Relaxed structures from a DFT study of an adlayer of atomic H on Si-terminated Mo3Si(110)

They can include metastable forms and reference structures, such as a clean host or a free molecule. Learned potentials proposed many of the starting structures, and made any amorphous part.

A slab (HMo48Si24), relaxed in rev-vdW-DF2 with the first 32 atoms held:
73
Lattice="11.9807 0 0 -3.9936 11.2955 0 0 0 22.5" pbc="T T F"
Si 5.99 0 6
Si 9.984 1.412 6
Si 1.997 2.824 6
Si 5.99 4.236 6
Si -1.997 5.648 6
Si 1.997 7.06 6
Si 5.99 8.472 6
Si -1.997 9.884 6
Mo 0.499 0.706 6.865
Mo 3.494 0.706 6.865
Mo -0.499 3.53 6.865
Mo 8.486 3.53 6.865
Mo 4.493 6.354 6.865
Mo 7.488 6.354 6.865
Mo 0.499 9.178 6.865
Mo 3.494 9.178 6.865
Mo 7.987 0.706 7.729
Mo 5.99 2.118 7.729
Mo 3.994 3.53 7.729
Mo 1.997 4.942 7.729
Mo 0 6.354 7.729
Mo -1.997 7.766 7.729
Mo 7.987 9.178 7.729
Mo 5.99 10.589 7.729
Mo 1.498 2.118 8.594
Mo 10.483 2.118 8.594
Mo 6.489 4.942 8.594
Mo 9.485 4.942 8.594
Mo 2.496 7.766 8.594
Mo 5.491 7.766 8.594
Mo -1.498 10.589 8.594
Mo 1.498 10.589 8.594
Si 0.008 0.012 9.436
Si 3.981 1.399 9.441
Si 7.995 2.834 9.431
Si -0.01 4.223 9.435
Si 4.002 5.66 9.436
Si 7.978 7.046 9.435
Si 0.013 8.49 9.44
Si 3.986 9.867 9.441
Mo 9.425 0.619 10.316
Mo 6.55 0.79 10.315
Mo 5.429 3.444 10.316
Mo 2.555 3.613 10.317
Mo 1.434 6.269 10.319
Mo -1.438 6.437 10.316
Mo -2.554 9.089 10.319
Mo 6.548 9.261 10.317
Mo 1.986 0.712 11.163
Mo -0.004 2.12 11.162
Mo 9.984 3.53 11.157
Mo 7.987 4.942 11.157
Mo 5.995 6.35 11.162
Mo 4.003 7.757 11.163
Mo 2.014 9.167 11.166
Mo -0.015 10.602 11.166
Mo 4.449 2.061 12.113
Mo 7.552 2.209 12.087
Mo 0.446 4.868 12.101
Mo 3.548 4.995 12.105
Mo 8.434 7.691 12.101
Mo -0.467 7.811 12.135
Mo 4.453 10.529 12.113
Mo 7.52 10.658 12.105
H 0.63 9.363 12.503
Si 6.064 0.104 12.691
Si 9.934 1.35 12.689
Si 2.041 2.888 12.69
Si 5.948 4.169 12.689
Si -1.96 5.701 12.685
Si 1.965 6.949 12.692
Si 6.036 8.536 12.69
Si -2.091 9.817 12.692

A slab (HMo48Si24), relaxed in rev-vdW-DF2 with the first 32 atoms held:
73
Lattice="11.9807 0 0 -3.9936 11.2955 0 0 0 22.5" pbc="T T F"
Si 5.99 0 6
Si 9.984 1.412 6
Si 1.997 2.824 6
Si 5.99 4.236 6
Si -1.997 5.648 6
Si 1.997 7.06 6
Si 5.99 8.472 6
Si -1.997 9.884 6
Mo 0.499 0.706 6.865
Mo 3.494 0.706 6.865
Mo -0.499 3.53 6.865
Mo 8.486 3.53 6.865
Mo 4.493 6.354 6.865
Mo 7.488 6.354 6.865
Mo 0.499 9.178 6.865
Mo 3.494 9.178 6.865
Mo 7.987 0.706 7.729
Mo 5.99 2.118 7.729
Mo 3.994 3.53 7.729
Mo 1.997 4.942 7.729
Mo 0 6.354 7.729
Mo -1.997 7.766 7.729
Mo 7.987 9.178 7.729
Mo 5.99 10.589 7.729
Mo 1.498 2.118 8.594
Mo 10.483 2.118 8.594
Mo 6.489 4.942 8.594
Mo 9.485 4.942 8.594
Mo 2.496 7.766 8.594
Mo 5.491 7.766 8.594
Mo -1.498 10.589 8.594
Mo 1.498 10.589 8.594
Si 0.011 0.015 9.438
Si 3.983 1.399 9.438
Si 7.99 2.838 9.442
Si -0.009 4.221 9.438
Si 3.995 5.65 9.433
Si 7.977 7.046 9.438
Si 0.013 8.479 9.442
Si 3.984 9.869 9.438
Mo 9.423 0.622 10.316
Mo 6.547 0.794 10.317
Mo 5.413 3.465 10.318
Mo 2.553 3.61 10.307
Mo 1.463 6.259 10.318
Mo -1.434 6.437 10.317
Mo -2.554 9.091 10.316
Mo 6.551 9.265 10.316
Mo 1.992 0.707 11.163
Mo 0.002 2.114 11.163
Mo 9.979 3.524 11.161
Mo 7.984 4.941 11.161
Mo 5.987 6.351 11.165
Mo 3.992 7.762 11.165
Mo 1.997 9.174 11.161
Mo -0.004 10.583 11.161
Mo 4.435 2.041 12.082
Mo 7.523 2.182 12.113
Mo 0.447 4.861 12.083
Mo 8.444 7.703 12.105
Mo -0.45 7.82 12.113
Mo 4.448 10.528 12.105
Mo 7.534 10.655 12.107
Mo 3.609 5.103 12.222
Si 6.03 0.061 12.684
Si 9.936 1.349 12.687
Si 2.067 2.923 12.684
Si 5.939 4.161 12.706
Si -1.952 5.705 12.684
Si 1.943 6.987 12.706
Si 6.037 8.537 12.685
Si -2.04 9.817 12.687
H 3.612 5.1 13.952

A slab (HMo48Si24), relaxed in rev-vdW-DF2 with the first 32 atoms held:
73
Lattice="11.9807 0 0 -3.9936 11.2955 0 0 0 22.5" pbc="T T F"
Si 5.99 0 6
Si 9.984 1.412 6
Si 1.997 2.824 6
Si 5.99 4.236 6
Si -1.997 5.648 6
Si 1.997 7.06 6
Si 5.99 8.472 6
Si -1.997 9.884 6
Mo 0.499 0.706 6.865
Mo 3.494 0.706 6.865
Mo -0.499 3.53 6.865
Mo 8.486 3.53 6.865
Mo 4.493 6.354 6.865
Mo 7.488 6.354 6.865
Mo 0.499 9.178 6.865
Mo 3.494 9.178 6.865
Mo 7.987 0.706 7.729
Mo 5.99 2.118 7.729
Mo 3.994 3.53 7.729
Mo 1.997 4.942 7.729
Mo 0 6.354 7.729
Mo -1.997 7.766 7.729
Mo 7.987 9.178 7.729
Mo 5.99 10.589 7.729
Mo 1.498 2.118 8.594
Mo 10.483 2.118 8.594
Mo 6.489 4.942 8.594
Mo 9.485 4.942 8.594
Mo 2.496 7.766 8.594
Mo 5.491 7.766 8.594
Mo -1.498 10.589 8.594
Mo 1.498 10.589 8.594
Si 0.009 0.013 9.436
Si 3.991 1.403 9.427
Si 7.992 2.834 9.43
Si -0.009 4.224 9.435
Si 4.003 5.666 9.439
Si 7.978 7.043 9.437
Si 0.008 8.489 9.441
Si 3.985 9.866 9.439
Mo 9.424 0.617 10.314
Mo 6.548 0.79 10.319
Mo 5.429 3.447 10.318
Mo 2.556 3.622 10.316
Mo 1.433 6.274 10.318
Mo -1.439 6.44 10.321
Mo -2.555 9.092 10.326
Mo 6.555 9.255 10.319
Mo 2.009 0.741 11.137
Mo 9.975 3.513 11.146
Mo -0.001 2.121 11.157
Mo 7.98 4.938 11.153
Mo 5.991 6.358 11.168
Mo 3.993 7.767 11.166
Mo 1.995 9.177 11.168
Mo 0.004 10.597 11.164
Mo 4.448 2.057 12.104
Mo 7.532 2.184 12.102
Mo 0.448 4.874 12.101
Mo 3.54 5.015 12.106
Mo 8.455 7.683 12.129
Mo -0.468 7.83 12.124
Mo 4.451 10.523 12.105
Mo 7.534 10.661 12.103
Si 6.037 0.065 12.69
Si 9.934 1.346 12.686
Si 2.044 2.9 12.688
Si 5.944 4.174 12.688
Si -1.958 5.637 12.671
Si 1.942 7 12.695
Si 6.043 8.533 12.694
Si -2.043 9.918 12.667
H -2.015 8.213 13.302

A slab (HMo48Si24), relaxed in rev-vdW-DF2 with the first 32 atoms held:
73
Lattice="11.9807 0 0 -3.9936 11.2955 0 0 0 22.5" pbc="T T F"
Si 5.99 0 6
Si 9.984 1.412 6
Si 1.997 2.824 6
Si 5.99 4.236 6
Si -1.997 5.648 6
Si 1.997 7.06 6
Si 5.99 8.472 6
Si -1.997 9.884 6
Mo 0.499 0.706 6.865
Mo 3.494 0.706 6.865
Mo -0.499 3.53 6.865
Mo 8.486 3.53 6.865
Mo 4.493 6.354 6.865
Mo 7.488 6.354 6.865
Mo 0.499 9.178 6.865
Mo 3.494 9.178 6.865
Mo 7.987 0.706 7.729
Mo 5.99 2.118 7.729
Mo 3.994 3.53 7.729
Mo 1.997 4.942 7.729
Mo 0 6.354 7.729
Mo -1.997 7.766 7.729
Mo 7.987 9.178 7.729
Mo 5.99 10.589 7.729
Mo 1.498 2.118 8.594
Mo 10.483 2.118 8.594
Mo 6.489 4.942 8.594
Mo 9.485 4.942 8.594
Mo 2.496 7.766 8.594
Mo 5.491 7.766 8.594
Mo -1.498 10.589 8.594
Mo 1.498 10.589 8.594
Si 0.009 0.012 9.436
Si 3.985 1.4 9.435
Si 7.995 2.835 9.434
Si -0.01 4.225 9.436
Si 4.001 5.662 9.437
Si 7.977 7.047 9.436
Si 0.014 8.491 9.445
Si 3.987 9.87 9.435
Mo 9.426 0.62 10.317
Mo 6.549 0.788 10.318
Mo 5.428 3.447 10.319
Mo 2.556 3.615 10.318
Mo 1.43 6.274 10.329
Mo -1.441 6.437 10.309
Mo -2.552 9.092 10.318
Mo 6.547 9.261 10.317
Mo 1.987 0.715 11.163
Mo -0.004 2.12 11.161
Mo 9.983 3.531 11.162
Mo 7.986 4.941 11.16
Mo 5.992 6.354 11.161
Mo 3.997 7.766 11.161
Mo 1.999 9.195 11.172
Mo -0.017 10.61 11.157
Mo 4.443 2.057 12.109
Mo 7.542 2.192 12.096
Mo 0.44 4.867 12.107
Mo 3.562 4.985 12.112
Mo 8.442 7.703 12.101
Mo -0.485 7.828 12.126
Mo 4.452 10.528 12.106
Mo 7.531 10.656 12.103
Si 6.04 0.083 12.688
Si 9.937 1.349 12.688
Si 2.039 2.889 12.689
Si 5.957 4.169 12.693
Si -1.964 5.712 12.684
Si 1.977 6.921 12.69
Si 6.032 8.535 12.688
Si -2.056 9.829 12.695
H 1.159 8.567 12.819

A slab (H4Mo48Si24), relaxed in rev-vdW-DF2 with the first 32 atoms held:
76
Lattice="11.9807 0 0 -3.9936 11.2955 0 0 0 22.5" pbc="T T F"
Si 5.99 0 6
Si 9.984 1.412 6
Si 1.997 2.824 6
Si 5.99 4.236 6
Si -1.997 5.648 6
Si 1.997 7.06 6
Si 5.99 8.472 6
Si -1.997 9.884 6
Mo 0.499 0.706 6.865
Mo 3.494 0.706 6.865
Mo -0.499 3.53 6.865
Mo 8.486 3.53 6.865
Mo 4.493 6.354 6.865
Mo 7.488 6.354 6.865
Mo 0.499 9.178 6.865
Mo 3.494 9.178 6.865
Mo 7.987 0.706 7.729
Mo 5.99 2.118 7.729
Mo 3.994 3.53 7.729
Mo 1.997 4.942 7.729
Mo 0 6.354 7.729
Mo -1.997 7.766 7.729
Mo 7.987 9.178 7.729
Mo 5.99 10.589 7.729
Mo 1.498 2.118 8.594
Mo 10.483 2.118 8.594
Mo 6.489 4.942 8.594
Mo 9.485 4.942 8.594
Mo 2.496 7.766 8.594
Mo 5.491 7.766 8.594
Mo -1.498 10.589 8.594
Mo 1.498 10.589 8.594
Si 0.002 0.006 9.437
Si 3.991 1.407 9.437
Si 7.995 2.826 9.448
Si -0.011 4.232 9.424
Si 4.012 5.652 9.438
Si 7.969 7.055 9.438
Si 0.011 8.476 9.424
Si 3.986 9.881 9.448
Mo 9.426 0.623 10.338
Mo 6.548 0.788 10.338
Mo 5.441 3.442 10.335
Mo 2.569 3.617 10.321
Mo 1.439 6.259 10.318
Mo -1.438 6.448 10.319
Mo -2.568 9.091 10.321
Mo 6.539 9.265 10.335
Mo 0.015 2.148 11.122
Mo 8.003 4.969 11.136
Mo 3.979 7.737 11.135
Mo -0.016 10.561 11.122
Mo 1.996 0.707 11.152
Mo 10.005 3.551 11.161
Mo 5.991 6.353 11.193
Mo 1.976 9.156 11.16
Mo 4.377 1.943 12.086
Mo 7.631 2.292 12.101
Mo 0.459 4.87 12.11
Mo 3.552 4.988 12.139
Mo 8.429 7.72 12.139
Mo -0.458 7.839 12.11
Mo 4.35 10.415 12.101
Mo 7.603 10.765 12.086
Si 6.049 0.052 12.709
Si 9.925 1.36 12.709
Si 2.048 2.881 12.702
Si 5.944 4.148 12.699
Si -1.955 5.733 12.688
Si 1.956 6.976 12.687
Si 6.036 8.558 12.699
Si -2.049 9.828 12.702
H 10.889 0.346 13.648
H 5.085 1.066 13.647
H 6.929 3.155 13.664
H 5.052 9.549 13.665

A slab (H4Mo48Si24), relaxed in rev-vdW-DF2 with the first 32 atoms held:
76
Lattice="11.9807 0 0 -3.9936 11.2955 0 0 0 22.5" pbc="T T F"
Si 5.99 0 6
Si 9.984 1.412 6
Si 1.997 2.824 6
Si 5.99 4.236 6
Si -1.997 5.648 6
Si 1.997 7.06 6
Si 5.99 8.472 6
Si -1.997 9.884 6
Mo 0.499 0.706 6.865
Mo 3.494 0.706 6.865
Mo -0.499 3.53 6.865
Mo 8.486 3.53 6.865
Mo 4.493 6.354 6.865
Mo 7.488 6.354 6.865
Mo 0.499 9.178 6.865
Mo 3.494 9.178 6.865
Mo 7.987 0.706 7.729
Mo 5.99 2.118 7.729
Mo 3.994 3.53 7.729
Mo 1.997 4.942 7.729
Mo 0 6.354 7.729
Mo -1.997 7.766 7.729
Mo 7.987 9.178 7.729
Mo 5.99 10.589 7.729
Mo 1.498 2.118 8.594
Mo 10.483 2.118 8.594
Mo 6.489 4.942 8.594
Mo 9.485 4.942 8.594
Mo 2.496 7.766 8.594
Mo 5.491 7.766 8.594
Mo -1.498 10.589 8.594
Mo 1.498 10.589 8.594
Si 0.005 0.007 9.442
Si 3.997 1.403 9.431
Si 7.987 2.825 9.445
Si -0.006 4.229 9.426
Si 7.979 7.06 9.423
Si 3.974 9.873 9.443
Si 4.008 5.658 9.454
Si 0.015 8.496 9.455
Mo 9.426 0.625 10.33
Mo 6.555 0.778 10.315
Mo 5.435 3.455 10.336
Mo 2.556 3.626 10.304
Mo 1.453 6.276 10.327
Mo -1.425 6.45 10.309
Mo -2.554 9.104 10.331
Mo 6.541 9.274 10.309
Mo 1.998 0.727 11.112
Mo 9.977 3.524 11.15
Mo 8.002 4.95 11.113
Mo 4.031 7.77 11.127
Mo 0 2.112 11.154
Mo 6.007 6.353 11.166
Mo 1.985 9.182 11.205
Mo -0.014 10.593 11.184
Mo 0.4 4.824 12.036
Mo 8.427 7.645 12.045
Mo 4.385 2.026 12.052
Mo 7.588 2.266 12.121
Mo 4.464 10.547 12.149
Mo 7.586 10.734 12.119
Mo 3.584 5.047 12.15
Mo -0.485 7.803 12.165
H 3.394 8.956 12.511
Si 6.036 0.149 12.696
Si 9.943 1.36 12.731
Si 2.038 2.913 12.682
Si 5.935 4.169 12.727
Si -1.961 5.698 12.679
Si 1.885 6.945 12.713
Si 6.106 8.57 12.688
Si -2.05 9.813 12.714
H 3.031 6.199 13.646
H 7.011 3.283 13.67
H -3.236 10.536 13.662

A slab (H4Mo48Si24), relaxed in rev-vdW-DF2 with the first 32 atoms held:
76
Lattice="11.9807 0 0 -3.9936 11.2955 0 0 0 22.5" pbc="T T F"
Si 5.99 0 6
Si 9.984 1.412 6
Si 1.997 2.824 6
Si 5.99 4.236 6
Si -1.997 5.648 6
Si 1.997 7.06 6
Si 5.99 8.472 6
Si -1.997 9.884 6
Mo 0.499 0.706 6.865
Mo 3.494 0.706 6.865
Mo -0.499 3.53 6.865
Mo 8.486 3.53 6.865
Mo 4.493 6.354 6.865
Mo 7.488 6.354 6.865
Mo 0.499 9.178 6.865
Mo 3.494 9.178 6.865
Mo 7.987 0.706 7.729
Mo 5.99 2.118 7.729
Mo 3.994 3.53 7.729
Mo 1.997 4.942 7.729
Mo 0 6.354 7.729
Mo -1.997 7.766 7.729
Mo 7.987 9.178 7.729
Mo 5.99 10.589 7.729
Mo 1.498 2.118 8.594
Mo 10.483 2.118 8.594
Mo 6.489 4.942 8.594
Mo 9.485 4.942 8.594
Mo 2.496 7.766 8.594
Mo 5.491 7.766 8.594
Mo -1.498 10.589 8.594
Mo 1.498 10.589 8.594
Si 0.009 0.007 9.435
Si 3.986 1.403 9.449
Si 7.988 2.819 9.449
Si 0.008 4.232 9.439
Si 4.005 5.653 9.443
Si 7.981 7.054 9.424
Si 0.012 8.482 9.429
Si 3.975 9.873 9.438
Mo 9.408 0.625 10.322
Mo 6.534 0.796 10.338
Mo 5.457 3.429 10.327
Mo 2.555 3.606 10.332
Mo 1.438 6.274 10.313
Mo -1.419 6.439 10.319
Mo -2.561 9.089 10.318
Mo 6.552 9.266 10.317
Mo -0.015 2.102 11.129
Mo 10.001 3.554 11.12
Mo 8.012 4.973 11.131
Mo -0.018 10.564 11.134
Mo 1.976 0.695 11.173
Mo 6.011 6.372 11.158
Mo 3.993 7.769 11.159
Mo 1.981 9.166 11.171
Mo 4.371 1.958 12.115
Mo 0.415 4.793 12.122
Mo 3.598 5.046 12.057
Mo 8.445 7.694 12.107
Mo -0.437 7.825 12.111
Mo 4.402 10.484 12.074
Mo 7.52 10.64 12.137
Mo 7.641 2.321 12.173
Si 6.044 0.071 12.697
Si 9.961 1.324 12.676
Si 2.057 2.886 12.724
Si 5.927 4.185 12.673
Si -1.93 5.706 12.705
Si 1.952 6.951 12.692
Si 6.032 8.546 12.691
Si -2.041 9.805 12.688
H 8.73 2.031 13.643
H 5.069 1.077 13.66
H 6.906 3.161 13.652
H 0.99 3.794 13.673

A slab (H4Mo48Si24), relaxed in rev-vdW-DF2 with the first 32 atoms held:
76
Lattice="11.9807 0 0 -3.9936 11.2955 0 0 0 22.5" pbc="T T F"
Si 5.99 0 6
Si 9.984 1.412 6
Si 1.997 2.824 6
Si 5.99 4.236 6
Si -1.997 5.648 6
Si 1.997 7.06 6
Si 5.99 8.472 6
Si -1.997 9.884 6
Mo 0.499 0.706 6.865
Mo 3.494 0.706 6.865
Mo -0.499 3.53 6.865
Mo 8.486 3.53 6.865
Mo 4.493 6.354 6.865
Mo 7.488 6.354 6.865
Mo 0.499 9.178 6.865
Mo 3.494 9.178 6.865
Mo 7.987 0.706 7.729
Mo 5.99 2.118 7.729
Mo 3.994 3.53 7.729
Mo 1.997 4.942 7.729
Mo 0 6.354 7.729
Mo -1.997 7.766 7.729
Mo 7.987 9.178 7.729
Mo 5.99 10.589 7.729
Mo 1.498 2.118 8.594
Mo 10.483 2.118 8.594
Mo 6.489 4.942 8.594
Mo 9.485 4.942 8.594
Mo 2.496 7.766 8.594
Mo 5.491 7.766 8.594
Mo -1.498 10.589 8.594
Mo 1.498 10.589 8.594
Si 0.014 0.014 9.437
Si 3.985 1.413 9.429
Si 7.989 2.83 9.44
Si -0.005 4.229 9.43
Si 7.977 7.062 9.423
Si 3.977 9.874 9.434
Si 4.005 5.654 9.459
Si 0.011 8.483 9.461
Mo 9.42 0.63 10.326
Mo 6.561 0.79 10.312
Mo 5.434 3.458 10.338
Mo 2.552 3.619 10.309
Mo 1.45 6.282 10.332
Mo -1.429 6.44 10.301
Mo -2.54 9.094 10.329
Mo 6.549 9.282 10.32
Mo 9.975 3.527 11.148
Mo 8 4.949 11.115
Mo 4.028 7.774 11.131
Mo 0.007 10.613 11.123
Mo 1.988 0.704 11.17
Mo -0.007 2.103 11.161
Mo 6.008 6.353 11.163
Mo 1.992 9.198 11.185
Mo 4.375 2.025 12.05
Mo 0.384 4.828 12.037
Mo 8.411 7.65 12.043
Mo 7.581 2.269 12.123
Mo 4.453 10.556 12.139
Mo 7.541 10.659 12.131
Mo 3.581 5.055 12.153
Mo -0.418 7.881 12.154
H 3.38 8.962 12.507
Si 6.02 0.15 12.691
Si 9.936 1.365 12.713
Si 2.029 2.932 12.689
Si 5.927 4.176 12.728
Si -1.954 5.731 12.678
Si 1.881 6.952 12.73
Si 6.08 8.55 12.691
Si -2.043 9.814 12.702
H 6.99 3.274 13.67
H 3.018 6.184 13.66
H -0.998 8.925 13.675

A slab (H8Mo48Si24), relaxed in rev-vdW-DF2 with the first 32 atoms held:
80
Lattice="11.9807 0 0 -3.9936 11.2955 0 0 0 22.5" pbc="T T F"
Si 5.99 0 6
Si 9.984 1.412 6
Si 1.997 2.824 6
Si 5.99 4.236 6
Si -1.997 5.648 6
Si 1.997 7.06 6
Si 5.99 8.472 6
Si -1.997 9.884 6
Mo 0.499 0.706 6.865
Mo 3.494 0.706 6.865
Mo -0.499 3.53 6.865
Mo 8.486 3.53 6.865
Mo 4.493 6.354 6.865
Mo 7.488 6.354 6.865
Mo 0.499 9.178 6.865
Mo 3.494 9.178 6.865
Mo 7.987 0.706 7.729
Mo 5.99 2.118 7.729
Mo 3.994 3.53 7.729
Mo 1.997 4.942 7.729
Mo 0 6.354 7.729
Mo -1.997 7.766 7.729
Mo 7.987 9.178 7.729
Mo 5.99 10.589 7.729
Mo 1.498 2.118 8.594
Mo 10.483 2.118 8.594
Mo 6.489 4.942 8.594
Mo 9.485 4.942 8.594
Mo 2.496 7.766 8.594
Mo 5.491 7.766 8.594
Mo -1.498 10.589 8.594
Mo 1.498 10.589 8.594
Si 3.985 1.419 9.437
Si 7.996 2.816 9.438
Si -0.009 4.244 9.438
Si 4.003 5.64 9.438
Si 7.978 7.067 9.438
Si 0.009 8.464 9.437
Si 3.985 9.891 9.437
Si -3.984 11.288 9.438
Mo 9.427 0.615 10.337
Mo 6.547 0.795 10.337
Mo 5.434 3.439 10.337
Mo 2.554 3.62 10.337
Mo 1.441 6.264 10.337
Mo -1.44 6.444 10.337
Mo -2.553 9.087 10.337
Mo 6.548 9.268 10.337
Mo 0 2.118 11.099
Mo 7.987 4.941 11.099
Mo 3.994 7.766 11.099
Mo 0 10.589 11.099
Mo 1.997 0.706 11.165
Mo 9.984 3.53 11.165
Mo 5.991 6.353 11.165
Mo 1.997 9.178 11.165
Mo 4.354 1.945 12.113
Mo 7.627 2.29 12.113
Mo 0.36 4.769 12.113
Mo 3.634 5.114 12.113
Mo 8.347 7.593 12.113
Mo -0.359 7.938 12.114
Mo 4.353 10.416 12.113
Mo 7.628 10.763 12.113
Si 6.047 0.08 12.714
Si 9.926 1.33 12.713
Si 2.053 2.903 12.712
Si 5.934 4.155 12.712
Si -1.939 5.729 12.713
Si 1.941 6.98 12.713
Si 6.048 8.552 12.712
Si -2.054 9.803 12.713
H 10.917 0.341 13.671
H 5.059 1.072 13.672
H 6.923 3.164 13.671
H 1.067 3.898 13.671
H 2.928 5.987 13.672
H 9.052 6.72 13.671
H -1.064 8.814 13.671
H 5.061 9.544 13.67

A slab (H8Mo48Si24), relaxed in rev-vdW-DF2 with the first 32 atoms held:
80
Lattice="11.9807 0 0 -3.9936 11.2955 0 0 0 22.5" pbc="T T F"
Si 5.99 0 6
Si 9.984 1.412 6
Si 1.997 2.824 6
Si 5.99 4.236 6
Si -1.997 5.648 6
Si 1.997 7.06 6
Si 5.99 8.472 6
Si -1.997 9.884 6
Mo 0.499 0.706 6.865
Mo 3.494 0.706 6.865
Mo -0.499 3.53 6.865
Mo 8.486 3.53 6.865
Mo 4.493 6.354 6.865
Mo 7.488 6.354 6.865
Mo 0.499 9.178 6.865
Mo 3.494 9.178 6.865
Mo 7.987 0.706 7.729
Mo 5.99 2.118 7.729
Mo 3.994 3.53 7.729
Mo 1.997 4.942 7.729
Mo 0 6.354 7.729
Mo -1.997 7.766 7.729
Mo 7.987 9.178 7.729
Mo 5.99 10.589 7.729
Mo 1.498 2.118 8.594
Mo 10.483 2.118 8.594
Mo 6.489 4.942 8.594
Mo 9.485 4.942 8.594
Mo 2.496 7.766 8.594
Mo 5.491 7.766 8.594
Mo -1.498 10.589 8.594
Mo 1.498 10.589 8.594
Si 0.011 0.002 9.44
Si 3.988 1.416 9.442
Si 7.987 2.814 9.442
Si 0 4.237 9.437
Si 4.001 5.635 9.438
Si 7.981 7.063 9.435
Si 0.013 8.466 9.432
Si 3.984 9.892 9.44
Mo 9.408 0.631 10.325
Mo 6.552 0.792 10.343
Mo 5.444 3.432 10.334
Mo 2.555 3.61 10.339
Mo 1.439 6.26 10.338
Mo -1.439 6.448 10.334
Mo -2.542 9.08 10.334
Mo 6.546 9.264 10.328
Mo -0.005 2.111 11.134
Mo 9.987 3.547 11.129
Mo 7.989 4.947 11.101
Mo 3.99 7.76 11.092
Mo 0.005 10.59 11.102
Mo 1.996 0.701 11.173
Mo 5.992 6.362 11.163
Mo 1.998 9.175 11.162
Mo 4.364 1.939 12.122
Mo 0.361 4.756 12.111
Mo 3.628 5.113 12.109
Mo 8.36 7.615 12.115
Mo -0.353 7.934 12.108
Mo 4.373 10.401 12.115
Mo 7.599 10.686 12.085
Mo 7.65 2.318 12.176
Si 6.062 0.076 12.714
Si 9.97 1.283 12.684
Si 2.067 2.902 12.721
Si 5.913 4.171 12.695
Si -1.933 5.718 12.706
Si 1.942 6.982 12.712
Si 6.04 8.553 12.72
Si -2.036 9.792 12.705
H 8.747 1.992 13.642
H 5.064 1.071 13.676
H 6.913 3.167 13.66
H 1.075 3.912 13.672
H 2.921 5.988 13.667
H 9.073 6.707 13.657
H -1.041 8.796 13.669
H 4.978 9.481 13.682

A slab (H8Mo48Si24), relaxed in rev-vdW-DF2 with the first 32 atoms held:
80
Lattice="11.9807 0 0 -3.9936 11.2955 0 0 0 22.5" pbc="T T F"
Si 5.99 0 6
Si 9.984 1.412 6
Si 1.997 2.824 6
Si 5.99 4.236 6
Si -1.997 5.648 6
Si 1.997 7.06 6
Si 5.99 8.472 6
Si -1.997 9.884 6
Mo 0.499 0.706 6.865
Mo 3.494 0.706 6.865
Mo -0.499 3.53 6.865
Mo 8.486 3.53 6.865
Mo 4.493 6.354 6.865
Mo 7.488 6.354 6.865
Mo 0.499 9.178 6.865
Mo 3.494 9.178 6.865
Mo 7.987 0.706 7.729
Mo 5.99 2.118 7.729
Mo 3.994 3.53 7.729
Mo 1.997 4.942 7.729
Mo 0 6.354 7.729
Mo -1.997 7.766 7.729
Mo 7.987 9.178 7.729
Mo 5.99 10.589 7.729
Mo 1.498 2.118 8.594
Mo 10.483 2.118 8.594
Mo 6.489 4.942 8.594
Mo 9.485 4.942 8.594
Mo 2.496 7.766 8.594
Mo 5.491 7.766 8.594
Mo -1.498 10.589 8.594
Mo 1.498 10.589 8.594
Si 3.986 1.409 9.446
Si 7.997 2.817 9.439
Si -0.013 4.244 9.43
Si 3.999 5.644 9.443
Si 7.978 7.061 9.444
Si 0.008 8.462 9.419
Si 3.984 9.89 9.438
Si -3.989 11.285 9.433
Mo 9.422 0.615 10.337
Mo 6.543 0.793 10.338
Mo 5.434 3.44 10.338
Mo 2.555 3.62 10.332
Mo 1.425 6.272 10.332
Mo -1.443 6.448 10.346
Mo -2.542 9.08 10.317
Mo 6.553 9.263 10.339
Mo -0.004 2.114 11.088
Mo 7.986 4.947 11.098
Mo 3.996 7.769 11.1
Mo -0.016 10.563 11.127
Mo 1.987 0.697 11.154
Mo 9.982 3.534 11.166
Mo 5.991 6.354 11.171
Mo 1.987 9.171 11.168
Mo 4.353 1.944 12.106
Mo 7.625 2.293 12.114
Mo 0.361 4.737 12.094
Mo 3.629 5.097 12.109
Mo 8.386 7.641 12.137
Mo 4.353 10.412 12.113
Mo 7.626 10.753 12.099
Mo -0.349 7.942 12.216
Si 6.052 0.08 12.715
Si 9.922 1.335 12.708
Si 2.051 2.89 12.71
Si 5.938 4.158 12.715
Si -1.92 5.735 12.718
Si 1.959 6.975 12.69
Si 6.052 8.55 12.717
Si -2.06 9.793 12.717
H 10.914 0.365 13.654
H 5.064 1.063 13.664
H 6.921 3.164 13.673
H 1.06 3.894 13.668
H 2.877 5.987 13.675
H 9.035 6.625 13.673
H 5.066 9.555 13.671
H -0.515 7.854 13.935
